Relaxed point defects in La3Ru2Sn3 (C2/m)

Each is one defect in a periodic cell, named by the atoms that it adds and removes. Nearby atoms may have rearranged, and its site needn't be the most stable one. Unless it was free, the lattice is the bulk crystal's, which may come from another functional.

One interstitial N atom (La18NRu12Sn18), relaxed in r2SCAN with the lattice free:
49
Lattice="-7.6232 -7.2963 -5.1487 15.2464 0 10.2973 -16.7735 0 -0.023" pbc="T T T"
La -7.653 -7.235 -4.892
La -10.707 -7.278 -2.955
La -19.101 -4.872 -2.951
N -8.001 -6.735 -2.584
Sn -8.001 -4.609 -2.584
La -5.294 -7.278 -2.214
La -13.674 -4.872 -2.241
Ru -11.833 -2.431 -0.561
Ru -3.373 -4.874 -0.477
La -8.348 -7.235 -0.276
Sn -10.72 -4.826 -0.26
Sn -2.27 -2.458 -0.232
La 0.006 -4.979 0.031
La -8.387 -2.407 0.009
Sn -14.485 -2.46 0.219
Sn -6.067 -4.823 0.271
Sn -6.029 -0.028 0.255
Ru -13.38 -4.873 0.437
Ru -13.461 -0.005 0.418
Ru -4.932 -2.429 0.525
La -3.175 -4.916 2.2
La -11.56 -2.428 2.165
Sn -8.764 -4.839 2.553
Sn -0.377 -2.702 2.564
Sn -8.764 -0.028 2.553
La 2.42 -4.916 2.928
La -5.968 -2.428 2.94
Ru 4.177 -2.429 4.604
Ru -4.148 -4.873 4.669
Ru -4.067 -0.005 4.688
Sn 5.313 -4.823 4.858
Sn -3.043 -2.46 4.887
Sn 5.275 -0.028 4.874
La -0.761 -4.979 5.098
La -9.141 -2.407 5.097
Sn -6.809 -4.826 5.365
Sn 1.515 -2.458 5.361
Sn -6.754 -0.025 5.389
Ru 2.619 -4.874 5.605
Ru 2.582 -0.006 5.563
Ru -5.695 -2.431 5.666
La 4.392 -2.423 7.322
La -3.756 -0.018 7.358
Sn -1.141 -2.475 7.701
Sn 7.246 -0.07 7.713
La 1.474 -0.018 8.045
La 10.1 -2.423 8.104
Ru 11.91 -0.006 9.863
Sn 4.472 -0.025 10.014
